Relaxed point defects in Sm2Te3 (Immm)

Each is one defect in a periodic cell, named by the atoms that it adds and removes. Nearby atoms may have rearranged, and its site needn't be the most stable one. Unless it was free, the lattice is the bulk crystal's, which may come from another functional.

One Te vacancy (Sm20Te29, charge +2), relaxed in r2SCAN+rVV10:
49
Lattice="-4.4045 12.4227 0 -6.6068 -9.317 -6.7248 -11.0113 -3.1057 6.7248" pbc="T T T"
Sm -11.2 3.092 -4.74
Sm -6.608 -3.121 -4.596
Sm -11.003 -3.158 -4.534
Te -10.961 -6.244 -4.423
Te -10.853 0.025 -4.382
Te -6.74 0.058 -4.382
Te -6.486 -6.285 -4.314
Te -13.212 -9.335 -2.265
Te -8.782 -3.247 -2.297
Te -13.165 -3.129 -2.279
Te -4.442 -2.964 -2.314
Sm -13.136 -0.055 -2.281
Sm -17.622 -0.014 -2.269
Sm -4.482 0.123 -2.275
Te -13.156 3.033 -2.349
Sm -8.782 -6.34 -2.179
Sm -13.187 -6.231 -2.212
Sm -8.801 -0.32 -2.086
Sm -8.816 6.53 -2.057
Te -15.342 0.004 -0.076
Te -2.279 -0.017 -0.073
Te -11.002 -6.275 0.012
Te -15.414 -6.169 -0.012
Te -19.826 0.016 0.027
Te -10.996 0.104 0.005
Te -6.629 0.164 0.009
Te -10.997 6.113 0.043
Te -6.609 6.155 0.032
Te -2.208 6.153 -0.012
Sm -17.437 0.034 1.977
Sm -13.202 -6.188 2.174
Sm -13.175 0.028 2.218
Sm -4.45 -0.023 2.225
Sm -13.224 6.213 2.233
Te -13.238 -3.08 2.279
Te -8.804 -3.094 2.27
Sm -8.813 0.021 2.259
Te -13.231 3.119 2.3
Te -8.792 3.103 2.317
Sm -8.801 6.19 2.276
Te -8.788 9.297 2.281
Te -17.748 3.077 2.396
Te -15.493 0.065 4.378
Te -15.454 6.242 4.435
Sm -11.016 -3.088 4.45
Te -11.034 0.006 4.455
Sm -11.019 3.116 4.501
Sm -15.439 3.159 4.503
Te -11.036 6.218 4.457

One Sm vacancy (Sm19Te30, charge -3), relaxed in r2SCAN+rVV10:
49
Lattice="-4.4045 12.4227 0 -6.6068 -9.317 -6.7248 -11.0113 -3.1057 6.7248" pbc="T T T"
Sm -6.614 -3.182 -4.466
Sm -11.014 -3.014 -4.482
Te -11.023 -6.188 -4.432
Te -6.605 -6.238 -4.435
Te -11.006 0.028 -4.423
Te -6.583 -0.028 -4.43
Te -13.24 -9.293 -2.333
Sm -8.768 -6.289 -2.283
Te -13.254 -3.09 -2.292
Te -8.82 -3.116 -2.275
Te -4.377 -3.135 -2.301
Sm -13.171 0.101 -2.27
Sm -8.836 0.064 -2.275
Sm -8.852 6.104 -2.286
Sm -13.205 -6.195 -2.218
Sm -17.642 0.025 -2.177
Sm -4.37 -0.02 -2.172
Te -13.35 3.109 -2.212
Te -8.709 3.095 -2.248
Te -15.416 -6.197 -0.002
Te -11.016 -6.159 -0.006
Te -15.403 -0.08 -0.007
Te -6.61 -0.083 0.002
Te -19.78 0.028 -0.012
Te -11.008 0.024 -0.004
Te -2.228 0.033 -0.002
Te -11.011 6.197 -0.001
Te -6.607 6.24 -0.009
Sm -13.21 -6.206 2.212
Sm -17.692 -0.031 2.2
Sm -13.221 -0.019 2.175
Sm -8.795 -0.012 2.176
Sm -4.322 0.008 2.199
Sm -13.219 6.228 2.192
Sm -8.799 6.233 2.192
Te -13.164 -3.111 2.327
Te -8.838 -3.108 2.321
Te -17.583 3.11 2.28
Te -13.207 3.107 2.301
Te -8.806 3.108 2.299
Te -8.802 9.312 2.281
Te -15.393 0.002 4.387
Te -11.015 0.01 4.4
Te -15.415 6.197 4.42
Te -11.02 6.208 4.4
Sm -15.421 3.08 4.522
Sm -11.014 3.101 4.52
Sm -11.008 -3.105 4.676
Te -13.213 3.118 6.721

One Sm vacancy (Sm19Te30, charge -2, atomic moments summing to 0.6 μB), relaxed in r2SCAN+rVV10:
49
Lattice="-4.4045 12.4227 0 -6.6068 -9.317 -6.7248 -11.0113 -3.1057 6.7248" pbc="T T T"
Sm -6.606 -3.197 -4.485
Sm -11.011 -3.02 -4.493
Te -6.598 -6.263 -4.43
Te -11.014 -6.188 -4.429
Te -10.996 0.044 -4.431
Te -6.59 -0.032 -4.429
Te -13.232 -9.299 -2.325
Sm -8.766 -6.268 -2.271
Te -13.246 -3.098 -2.296
Te -8.812 -3.126 -2.281
Te -4.382 -3.115 -2.293
Sm -8.841 0.005 -2.262
Sm -13.165 0.063 -2.266
Sm -8.855 6.167 -2.274
Sm -13.207 -6.199 -2.223
Sm -17.638 0.018 -2.191
Sm -4.369 -0.016 -2.186
Te -13.324 3.103 -2.207
Te -8.73 3.094 -2.245
Te -15.412 -6.195 -0.003
Te -11.008 -6.193 -0.008
Te -19.782 0.038 -0.005
Te -15.392 -0.04 -0.018
Te -11.01 0.018 0.003
Te -6.625 -0.022 -0.01
Te -2.237 0.031 0.005
Te -11.009 6.2 0.003
Te -6.611 6.206 -0.017
Sm -13.207 -6.204 2.209
Sm -17.676 -0.024 2.158
Sm -13.216 -0.017 2.187
Sm -8.804 -0.01 2.191
Sm -4.327 0.013 2.191
Sm -13.215 6.222 2.199
Sm -8.806 6.222 2.198
Te -13.165 -3.107 2.319
Te -8.845 -3.11 2.326
Te -17.593 3.111 2.285
Te -13.201 3.104 2.299
Te -8.808 3.106 2.293
Te -8.797 9.314 2.285
Te -15.433 0.001 4.398
Te -11.027 0.011 4.416
Te -15.418 6.2 4.424
Te -11.017 6.212 4.413
Sm -15.414 3.092 4.511
Sm -11.009 3.105 4.521
Sm -11.014 -3.105 4.677
Te -13.212 3.115 6.72

One interstitial Te atom (Sm20Te31, charge -2, atomic moments summing to 1 μB), loosely relaxed in r2SCAN+rVV10:
51
Lattice="-4.4045 12.4227 0 -6.6068 -9.317 -6.7248 -11.0113 -3.1057 6.7248" pbc="T T T"
Sm -11.031 -3.107 -4.561
Sm -6.563 -3.077 -4.54
Te -10.97 0.026 -4.454
Sm -10.972 3.138 -4.526
Te -6.556 -6.181 -4.394
Te -10.874 -6.175 -4.348
Te -13.266 -3.077 -2.377
Te -8.856 -3.035 -2.391
Te -4.279 -3.028 -2.399
Te -13.217 3.077 -2.373
Te -8.707 3.086 -2.392
Te -13.165 -9.282 -2.277
Sm -13.106 -6.147 -2.167
Sm -17.569 0.029 -2.206
Sm -13.141 -0.008 -2.212
Sm -8.765 0.016 -2.242
Sm -4.365 0.022 -2.229
Sm -8.593 -6.182 -2.021
Sm -8.947 6.245 -2.007
Te -19.786 -6.192 -0.004
Te -15.358 -6.17 0
Te -10.925 -6.214 -0.004
Te -19.775 0.029 -0.004
Te -15.35 0 -0.007
Te -6.576 0.002 -0.015
Te -10.951 0.06 0.009
Te -2.179 0.067 0.002
Te -10.976 4.731 0.004
Te -6.606 6.266 -0.001
Te -10.955 7.756 -0.012
Sm -12.986 6.241 1.999
Sm -8.938 6.245 2.017
Sm -13.1 -6.204 2.166
Sm -13.163 0.041 2.223
Sm -8.763 0.047 2.236
Sm -17.548 0.071 2.18
Sm -4.388 0.071 2.206
Te -17.56 -3.068 2.273
Te -13.148 -3.076 2.291
Te -8.829 -3.024 2.39
Te -17.665 3.139 2.374
Te -13.25 3.09 2.397
Te -8.671 3.098 2.386
Te -8.718 9.408 2.366
Te -15.279 6.241 4.344
Te -15.393 0.033 4.428
Te -10.981 0.024 4.446
Te -10.977 6.243 4.389
Sm -10.995 -3.114 4.541
Sm -10.963 3.139 4.537
Sm -15.44 3.162 4.555

One interstitial Te atom (Sm20Te31, charge -1, atomic moments summing to 0.5 μB), relaxed in r2SCAN+rVV10:
51
Lattice="-4.4045 12.4227 0 -6.6068 -9.317 -6.7248 -11.0113 -3.1057 6.7248" pbc="T T T"
Sm -11.02 -3.095 -4.559
Sm -6.565 -3.073 -4.549
Te -10.966 0.029 -4.453
Sm -10.972 3.132 -4.529
Te -10.902 -6.178 -4.38
Te -6.559 -6.183 -4.398
Te -8.852 -3.042 -2.373
Te -4.288 -3.031 -2.394
Te -13.226 3.085 -2.363
Te -8.702 3.095 -2.383
Te -13.166 -9.285 -2.275
Te -13.239 -3.078 -2.344
Sm -13.119 -6.162 -2.167
Sm -17.566 0.038 -2.206
Sm -13.137 -0.004 -2.208
Sm -8.761 0.019 -2.245
Sm -4.365 0.028 -2.233
Sm -8.669 -6.175 -2.099
Sm -8.872 6.243 -2.088
Te -19.787 -6.188 -0.003
Te -15.36 -6.172 0.001
Te -10.927 -6.202 -0.004
Te -19.773 0.029 -0.005
Te -15.348 0.004 -0.013
Te -6.577 -0.048 -0.015
Te -10.947 0.117 0.008
Te -2.18 0.062 0.002
Te -11.012 4.877 -0.01
Te -6.606 6.261 0.001
Te -10.923 7.607 0.007
Sm -13.065 6.242 2.082
Sm -8.861 6.235 2.097
Sm -13.111 -6.193 2.17
Sm -13.165 0.036 2.226
Sm -8.763 0.044 2.239
Sm -17.542 0.056 2.175
Sm -4.391 0.065 2.2
Te -17.56 -3.074 2.27
Te -13.149 -3.072 2.287
Te -17.64 3.14 2.349
Te -8.829 -3.032 2.376
Te -13.248 3.097 2.39
Te -8.678 3.103 2.371
Te -8.706 9.398 2.352
Te -15.392 0.028 4.432
Te -10.979 0.028 4.447
Te -15.303 6.239 4.376
Te -10.976 6.246 4.392
Sm -10.996 -3.101 4.541
Sm -10.966 3.134 4.546
Sm -15.431 3.149 4.555

One interstitial Sm atom (Sm21Te30, charge +3), loosely relaxed in r2SCAN+rVV10:
51
Lattice="-4.4045 12.4227 0 -6.6068 -9.317 -6.7248 -11.0113 -3.1057 6.7248" pbc="T T T"
Te -8.824 -3.141 -6.672
Sm -6.658 -3.125 -4.506
Te -11.008 -6.245 -4.38
Te -6.613 -6.223 -4.393
Sm -10.961 -3.2 -4.399
Te -10.992 -0.028 -4.438
Te -6.62 -0.036 -4.411
Sm -10.973 3.141 -4.435
Te -13.222 3.067 -2.277
Te -13.233 -9.352 -2.245
Te -13.218 -3.13 -2.246
Te -8.79 -3.139 -2.218
Te -4.422 -3.144 -2.194
Sm -4.45 0.029 -2.232
Te -8.802 3.049 -2.245
Sm -8.847 6.109 -2.201
Sm -8.808 -6.262 -2.136
Sm -13.221 -6.239 -2.137
Sm -8.755 -0.05 -2.126
Sm -17.667 -0.026 -2.132
Sm -13.209 -0.034 -2.117
Te -19.837 -0.038 0.039
Te -15.42 -0.019 0.014
Te -11.001 -0.016 0.015
Te -6.589 -0.034 0.039
Te -2.203 0.012 0.034
Sm -6.606 9.284 0.045
Te -15.423 -6.26 0.078
Te -11.007 -6.259 0.077
Te -6.605 6.133 0.061
Te -10.993 6.181 0.053
Sm -13.214 -6.245 2.211
Sm -17.617 -0.018 2.226
Sm -13.206 -0.034 2.226
Sm -8.806 -0.034 2.243
Sm -13.165 6.177 2.224
Te -13.209 -3.145 2.335
Te -8.781 -3.148 2.309
Sm -4.455 0.026 2.302
Te -13.197 3.08 2.336
Te -8.799 3.06 2.349
Sm -8.856 6.101 2.329
Te -8.812 9.277 2.293
Te -17.61 3.075 2.363
Sm -10.966 -3.062 4.489
Te -15.417 -0.034 4.469
Te -11.019 -0.021 4.462
Sm -15.366 3.013 4.514
Te -15.407 6.183 4.527
Te -11.041 6.192 4.509
Sm -11.012 3.076 4.572

Te in place of one Sm atom (Sm19Te31, charge +1), relaxed in r2SCAN+rVV10:
50
Lattice="-4.4045 12.4227 0 -6.6068 -9.317 -6.7248 -11.0113 -3.1057 6.7248" pbc="T T T"
Sm -11.015 -3.177 -4.579
Sm -6.609 -3.085 -4.587
Te -11.008 3.09 -4.462
Te -6.635 -6.302 -4.407
Te -10.994 -6.234 -4.436
Te -6.596 -0.002 -4.421
Te -10.997 0.078 -4.432
Te -8.822 -3.112 -2.377
Te -13.093 3.087 -2.39
Te -8.934 3.108 -2.393
Te -13.179 -9.337 -2.305
Te -13.184 -3.137 -2.327
Te -4.456 -3.087 -2.32
Sm -13.213 -6.244 -2.223
Sm -8.824 -6.188 -2.173
Sm -13.197 -0.077 -2.196
Sm -17.61 -0.021 -2.22
Sm -8.805 -0.04 -2.194
Sm -4.397 0.016 -2.222
Sm -8.828 6.273 -2.201
Te -11.015 -6.288 0.001
Te -15.413 -6.203 -0.022
Te -19.837 -0.04 0.023
Te -11.001 -0.038 0.011
Te -6.623 0.035 -0.012
Te -2.183 -0.047 0.018
Te -15.391 0.083 -0.018
Te -11.021 6.233 0.011
Te -6.623 6.159 -0.028
Sm -13.224 -6.211 2.21
Sm -17.594 0.01 2.162
Sm -13.2 -0.001 2.222
Sm -8.811 -0.017 2.229
Sm -4.418 -0.031 2.161
Sm -13.217 6.206 2.226
Sm -8.815 6.188 2.209
Te -13.207 -3.105 2.293
Te -8.797 -3.115 2.298
Te -17.65 3.107 2.288
Te -13.201 3.102 2.274
Te -8.792 3.086 2.277
Te -8.789 9.292 2.306
Te -15.447 0.005 4.416
Te -11.015 -0.01 4.444
Te -15.439 6.204 4.431
Te -11.011 6.199 4.431
Sm -11.01 -3.119 4.51
Sm -15.426 3.111 4.47
Sm -11.006 3.092 4.484
Te -13.223 3.106 6.689

Te in place of one Sm atom (Sm19Te31, charge -1), relaxed in r2SCAN+rVV10:
50
Lattice="-4.4045 12.4227 0 -6.6068 -9.317 -6.7248 -11.0113 -3.1057 6.7248" pbc="T T T"
Te -8.804 -3.099 -6.713
Te -11.113 3.11 -4.661
Sm -11.005 -3.235 -4.486
Sm -6.607 -2.985 -4.469
Te -10.981 -6.31 -4.389
Te -6.629 0.098 -4.429
Te -6.55 -5.939 -4.32
Te -11 -0.283 -4.341
Te -9.049 3.148 -2.557
Te -13.045 3.071 -2.509
Te -13.193 -9.359 -2.321
Te -13.251 -3.195 -2.268
Te -4.357 -3.016 -2.26
Sm -4.439 0.051 -2.252
Sm -13.199 -6.266 -2.193
Sm -8.749 -6.154 -2.221
Te -8.808 -3.102 -2.218
Sm -13.165 -0.114 -2.238
Sm -17.607 -0.032 -2.222
Sm -8.865 -0.021 -2.233
Sm -8.833 6.32 -2.212
Te -2.257 -0.037 -0.059
Te -10.983 -6.282 0.003
Te -15.403 -6.191 0.017
Te -19.795 0.014 -0.041
Te -11.019 0.027 0.023
Te -6.643 0.049 -0.018
Te -15.389 0.077 -0.025
Te -6.612 6.088 0.002
Te -10.998 6.154 0.031
Sm -13.204 -6.175 2.22
Sm -4.414 -0.061 2.151
Sm -13.212 0.018 2.212
Sm -8.816 -0.017 2.213
Sm -17.638 0.078 2.165
Sm -13.205 6.206 2.215
Sm -8.801 6.165 2.214
Te -13.195 -3.074 2.283
Te -8.805 -3.12 2.286
Te -13.196 3.112 2.321
Te -8.805 3.069 2.319
Te -17.606 3.164 2.312
Te -8.782 9.263 2.284
Te -15.448 0.043 4.397
Te -11.021 -0.005 4.446
Te -15.41 6.23 4.443
Te -11.01 6.192 4.432
Sm -11.007 -3.102 4.522
Sm -15.415 3.13 4.536
Sm -11.008 3.091 4.554

Te in place of one Sm atom (Sm19Te31, charge -3), relaxed in r2SCAN+rVV10:
50
Lattice="-4.4045 12.4227 0 -6.6068 -9.317 -6.7248 -11.0113 -3.1057 6.7248" pbc="T T T"
Te -8.79 -3.177 -6.71
Sm -6.604 -3.155 -4.452
Te -6.544 -6.198 -4.373
Sm -10.982 -3.033 -4.441
Te -11.067 -6.164 -4.326
Te -10.907 -0.007 -4.339
Te -6.485 -0.029 -4.333
Te -13.126 -9.308 -2.337
Te -4.387 -3.199 -2.34
Te -13.225 -3.098 -2.251
Te -13.202 3.097 -2.29
Sm -8.791 6.084 -2.255
Sm -8.735 -6.281 -2.249
Te -8.78 -3.128 -2.235
Sm -8.755 0.046 -2.208
Sm -13.132 0.072 -2.224
Te -8.64 3.075 -2.177
Sm -13.204 -6.211 -2.148
Sm -17.672 0.019 -2.068
Sm -4.24 -0.018 -2.051
Te -15.399 -6.161 0.042
Te -10.974 -6.182 0.021
Te -2.256 -1.403 -0.043
Te -15.365 -0.075 0.035
Te -6.521 -0.126 0.04
Te -10.95 0.004 0.03
Te -2.194 1.318 0.02
Te -10.953 6.179 0.01
Te -6.561 6.31 0.021
Te -19.824 -0.005 0.09
Sm -13.171 -6.231 2.23
Sm -17.67 -0.051 2.233
Sm -13.162 -0.008 2.198
Sm -8.707 -0.014 2.197
Sm -4.193 -0.01 2.157
Sm -13.143 6.238 2.18
Sm -8.759 6.226 2.228
Te -17.564 3.096 2.283
Te -13.156 3.106 2.308
Te -8.762 3.103 2.325
Te -13.114 -3.117 2.406
Te -8.85 -3.105 2.425
Te -8.876 9.269 2.441
Te -15.405 0.048 4.345
Te -10.885 0.038 4.367
Te -15.295 6.166 4.363
Te -10.994 6.201 4.433
Sm -15.388 3.092 4.519
Sm -10.981 3.102 4.541
Sm -11.04 -3.112 4.788

Te in place of one Sm atom (Sm19Te31, charge -2, atomic moments summing to 0.6 μB), loosely relaxed in r2SCAN+rVV10:
50
Lattice="-4.4045 12.4227 0 -6.6068 -9.317 -6.7248 -11.0113 -3.1057 6.7248" pbc="T T T"
Te -8.787 -3.176 -6.709
Sm -6.608 -3.128 -4.474
Sm -10.996 -3.036 -4.452
Te -6.553 -6.198 -4.396
Te -10.933 0.017 -4.371
Te -6.501 -0.025 -4.361
Te -11.068 -6.164 -4.336
Te -13.14 -9.31 -2.324
Te -4.387 -3.194 -2.322
Te -13.222 -3.096 -2.254
Te -8.784 -3.113 -2.26
Te -13.197 3.105 -2.301
Sm -8.789 6.07 -2.252
Sm -8.753 -6.277 -2.24
Sm -13.207 -6.208 -2.156
Sm -8.773 0.044 -2.21
Sm -13.138 0.072 -2.215
Te -8.645 3.077 -2.199
Sm -17.663 0.014 -2.082
Sm -4.305 -0.011 -2.106
Te -2.267 -1.406 -0.059
Te -15.393 -6.171 0.045
Te -10.972 -6.173 0.017
Te -15.359 -0.067 0.045
Te -6.528 -0.11 0.027
Te -10.953 -0.006 0.032
Te -10.954 6.176 -0.001
Te -6.574 6.338 0.016
Te -19.806 0.003 0.097
Te -2.101 1.297 0.123
Sm -13.159 -6.229 2.222
Sm -17.651 -0.038 2.216
Sm -13.153 -0.011 2.208
Sm -8.716 -0.017 2.201
Sm -4.234 -0.012 2.189
Sm -13.133 6.226 2.178
Sm -8.768 6.215 2.233
Te -17.544 3.093 2.301
Te -13.163 3.094 2.314
Te -8.761 3.1 2.317
Te -13.116 -3.119 2.426
Te -8.841 -3.111 2.417
Te -8.866 9.27 2.438
Te -15.385 0.008 4.425
Te -10.89 0.034 4.375
Te -15.286 6.163 4.363
Te -10.994 6.199 4.437
Sm -15.381 3.097 4.534
Sm -10.976 3.102 4.535
Sm -11.007 -3.121 4.772

Sm in place of one Te atom (Sm21Te29, charge +1), relaxed in r2SCAN+rVV10:
50
Lattice="-4.4045 12.4227 0 -6.6068 -9.317 -6.7248 -11.0113 -3.1057 6.7248" pbc="T T T"
Te -11.049 -6.187 -4.47
Sm -10.974 -3.066 -4.517
Sm -6.591 -3.096 -4.536
Sm -10.991 3.123 -4.524
Te -11.002 0.035 -4.405
Te -6.587 0.027 -4.419
Te -6.609 -6.191 -4.345
Sm -8.927 -6.152 -2.285
Te -13.16 -3.089 -2.264
Te -4.411 -3.079 -2.278
Sm -17.643 0.036 -2.251
Te -13.167 -9.297 -2.247
Sm -13.24 -6.2 -2.233
Te -8.76 -3.104 -2.242
Sm -13.257 0.013 -2.247
Sm -8.757 -0.037 -2.238
Sm -4.403 0.026 -2.171
Te -13.22 3.14 -2.234
Te -8.782 3.141 -2.22
Sm -8.744 6.301 -2.231
Te -11.038 -6.269 -0.017
Te -15.432 -6.146 -0.032
Te -19.816 0.025 0.019
Te -15.424 -0.009 -0.007
Te -11.009 -0.005 0.007
Te -6.602 -0.011 0.02
Te -2.189 0.044 0.038
Sm -11.01 3.136 0.001
Te -6.59 6.29 0.004
Sm -13.239 -6.173 2.165
Te -8.843 -3.053 2.248
Sm -17.577 0.014 2.176
Sm -4.418 0.008 2.233
Te -13.235 3.16 2.216
Te -8.815 3.166 2.229
Sm -13.289 6.328 2.201
Te -8.845 9.334 2.225
Te -13.23 -3.081 2.308
Sm -13.264 -0.022 2.264
Sm -8.756 0.05 2.266
Te -17.627 3.113 2.313
Sm -8.687 6.293 2.287
Te -11.025 6.248 4.323
Te -11.009 0.053 4.428
Te -15.406 6.255 4.383
Sm -11.024 -3.041 4.526
Te -15.437 0.043 4.456
Sm -15.431 3.142 4.547
Sm -11.02 3.152 4.521
Te -13.201 3.129 6.706

Sm in place of one Te atom (Sm21Te29, charge +3), relaxed in r2SCAN+rVV10:
50
Lattice="-4.4045 12.4227 0 -6.6068 -9.317 -6.7248 -11.0113 -3.1057 6.7248" pbc="T T T"
Te -8.798 -3.178 -6.698
Sm -11.041 -3.136 -4.561
Sm -6.597 -3.169 -4.549
Te -11.01 -0.054 -4.464
Sm -11.001 3.073 -4.531
Te -11.008 -6.26 -4.418
Te -6.59 -0.074 -4.438
Te -6.595 -6.264 -4.316
Te -13.227 -9.388 -2.332
Te -13.216 -3.164 -2.312
Sm -8.851 0.004 -2.288
Sm -4.337 0.006 -2.288
Te -13.197 3.036 -2.269
Te -8.79 3.05 -2.285
Sm -13.249 -6.298 -2.186
Sm -8.894 -6.328 -2.247
Te -8.818 -3.177 -2.245
Te -4.39 -3.176 -2.234
Sm -17.621 -0.063 -2.189
Sm -13.172 -0.064 -2.205
Sm -8.711 6.095 -2.241
Te -15.41 -0.076 -0.051
Te -15.42 -6.32 0.02
Te -11.01 -6.24 -0.006
Sm -6.609 -3.205 -0.015
Te -19.822 -0.052 -0.035
Te -6.596 -0.107 -0.013
Te -10.998 -0.022 -0.028
Te -2.202 -0.041 -0.002
Te -6.605 6.19 0.001
Sm -13.192 -6.267 2.174
Te -8.816 -3.187 2.223
Sm -17.599 -0.076 2.167
Sm -13.212 -0.059 2.175
Sm -8.87 -0.012 2.247
Sm -4.364 -0.02 2.24
Sm -8.748 6.089 2.245
Te -8.786 9.248 2.224
Te -13.176 -3.176 2.251
Te -17.598 3.046 2.311
Te -13.193 3.038 2.278
Te -8.832 3.051 2.252
Sm -13.291 6.067 2.259
Te -15.415 -0.056 4.407
Te -11.035 -0.068 4.419
Te -15.426 6.159 4.427
Te -11.013 6.157 4.353
Sm -11.051 -3.158 4.535
Sm -15.386 3.032 4.541
Sm -11.017 3.052 4.537

Sm in place of one Te atom (Sm21Te29, charge +5), loosely relaxed in r2SCAN+rVV10:
50
Lattice="-4.4045 12.4227 0 -6.6068 -9.317 -6.7248 -11.0113 -3.1057 6.7248" pbc="T T T"
Sm -6.611 -2.858 -4.751
Sm -11.011 2.753 -4.815
Sm -10.991 -3.271 -4.569
Te -10.96 -6.319 -4.484
Te -10.994 -0.196 -4.546
Te -13.076 3.039 -2.491
Te -8.936 3.117 -2.542
Te -13.2 -9.396 -2.428
Te -8.725 -3.225 -2.4
Te -4.488 -3.189 -2.408
Sm -4.369 0.073 -2.378
Sm -13.261 -6.318 -2.284
Te -13.175 -3.191 -2.327
Sm -17.6 -0.06 -2.29
Sm -8.846 0.035 -2.302
Sm -13.173 -0.098 -2.247
Sm -9.031 -6.387 -2.116
Sm -8.556 6.1 -2.134
Te -19.835 0.066 -0.179
Te -15.426 -6.411 -0.058
Sm -6.596 -3.193 -0.081
Te -10.992 -0.083 -0.105
Te -15.409 0.049 -0.148
Te -6.594 -0.03 -0.11
Te -2.228 0.023 -0.147
Te -10.997 6.071 -0.11
Te -11.057 -6.288 -0.019
Te -6.546 6.119 -0.015
Sm -17.628 0.067 2.042
Te -8.817 -3.181 2.126
Te -13.238 -3.149 2.129
Sm -13.23 -0.037 2.095
Te -8.752 9.229 2.123
Sm -13.221 -6.218 2.154
Te -17.65 -3.035 2.173
Sm -8.843 -0.01 2.153
Sm -4.345 -0.047 2.152
Te -8.791 3.041 2.169
Te -17.64 3.124 2.243
Te -13.209 3.056 2.178
Sm -13.25 6.088 2.251
Sm -8.749 6.073 2.253
Te -11.031 -0.064 4.305
Te -15.464 -0.014 4.307
Sm -11.074 -3.135 4.378
Sm -11.01 3.026 4.405
Sm -15.359 3.072 4.427
Te -11.006 6.148 4.372
Te -15.445 6.183 4.397
Te -13.193 2.839 6.665

Sm in place of one Te atom (Sm21Te29, charge +2, atomic moments summing to 0.4 μB), loosely relaxed in r2SCAN+rVV10:
50
Lattice="-4.4045 12.4227 0 -6.6068 -9.317 -6.7248 -11.0113 -3.1057 6.7248" pbc="T T T"
Sm -10.992 -3.069 -4.516
Sm -6.594 -3.09 -4.531
Sm -11.001 3.129 -4.544
Te -11.003 -6.189 -4.424
Te -6.609 -6.188 -4.377
Te -10.993 0.03 -4.419
Te -6.591 0.026 -4.427
Te -13.189 -9.294 -2.264
Te -13.202 -3.084 -2.295
Te -8.778 -3.098 -2.256
Te -4.417 -3.078 -2.281
Sm -13.247 0.004 -2.263
Sm -13.205 -6.19 -2.207
Sm -8.862 -6.158 -2.237
Sm -17.631 0.022 -2.232
Sm -8.761 -0.033 -2.243
Sm -4.407 0.028 -2.18
Te -13.216 3.131 -2.245
Te -8.791 3.135 -2.243
Sm -8.78 6.296 -2.224
Te -15.421 -6.157 -0.022
Te -11.033 -6.24 -0.01
Te -19.816 0.013 0.014
Te -15.409 -0.003 -0.009
Te -6.61 0.006 0.022
Te -2.196 0.044 0.028
Te -11.017 0.057 -0.001
Sm -11.001 3.215 0.004
Te -6.601 6.267 -0.004
Sm -13.224 -6.175 2.185
Sm -17.579 0.018 2.174
Sm -4.416 0.02 2.22
Te -13.223 3.145 2.236
Sm -13.275 6.305 2.194
Sm -8.731 6.285 2.246
Te -8.845 9.338 2.231
Te -13.22 -3.084 2.31
Te -8.826 -3.066 2.259
Sm -13.252 -0.028 2.263
Sm -8.772 0.014 2.266
Te -17.644 3.12 2.321
Te -8.81 3.144 2.252
Te -11.025 6.237 4.337
Te -15.437 0.043 4.446
Te -11.012 0.039 4.433
Te -15.4 6.245 4.384
Sm -11.022 -3.062 4.53
Sm -15.442 3.143 4.536
Sm -11.019 3.141 4.548
Te -13.22 3.159 6.709

Sm in place of one Te atom (Sm21Te29, charge +4, atomic moments summing to 0.3 μB), loosely relaxed in r2SCAN+rVV10:
50
Lattice="-4.4045 12.4227 0 -6.6068 -9.317 -6.7248 -11.0113 -3.1057 6.7248" pbc="T T T"
Te -8.801 -3.191 -6.698
Sm -11.036 -3.136 -4.557
Te -11.026 -6.257 -4.45
Sm -6.602 -3.172 -4.549
Te -11.019 -0.061 -4.472
Sm -11.001 3.065 -4.539
Te -6.592 -0.083 -4.442
Te -6.597 -6.27 -4.314
Te -13.228 -9.393 -2.332
Sm -8.925 -6.338 -2.293
Te -13.186 -3.168 -2.27
Sm -8.858 0.012 -2.299
Sm -4.336 0.015 -2.293
Te -13.204 3.04 -2.274
Te -8.791 3.056 -2.289
Sm -8.663 6.085 -2.312
Sm -13.241 -6.317 -2.185
Te -8.814 -3.183 -2.228
Te -4.396 -3.184 -2.227
Sm -17.621 -0.065 -2.186
Sm -13.158 -0.057 -2.187
Te -15.406 -0.066 -0.057
Te -15.419 -6.314 0.024
Te -10.987 -6.248 0
Sm -6.609 -3.131 -0.005
Te -19.823 -0.052 -0.04
Te -6.602 -0.06 -0.018
Te -10.995 -0.025 -0.026
Te -2.211 -0.049 -0.002
Te -6.623 6.171 0.002
Sm -13.19 -6.262 2.175
Te -8.816 -3.19 2.214
Sm -17.595 -0.095 2.157
Sm -13.211 -0.063 2.171
Sm -4.362 -0.018 2.24
Te -8.79 9.238 2.213
Te -13.179 -3.18 2.251
Sm -8.876 -0.006 2.251
Te -17.573 3.044 2.265
Te -13.208 3.048 2.277
Te -8.813 3.057 2.258
Sm -13.342 6.073 2.329
Sm -8.695 6.086 2.312
Te -11.012 6.152 4.35
Te -15.415 -0.058 4.405
Te -11.037 -0.064 4.42
Sm -11.06 -3.147 4.549
Sm -15.386 3.016 4.53
Sm -11.018 3.047 4.521
Te -15.46 6.156 4.475
